Relaxed crystal structures

SrNiIn4 (Cmcm), relaxed in PBEsol:
{"group": "Cmcm", "cell": {"a": 4.448, "b": 16.993, "c": 7.241}, "sites": [["Sr", "4c", 0, 0.3791, 0.25], ["Ni", "4c", 0, 0.7255, 0.25], ["In", "4a", 0, 0, 0], ["In", "4c", 0, 0.5758, 0.25], ["In", "8f", 0, 0.1897, 0.0493]]}
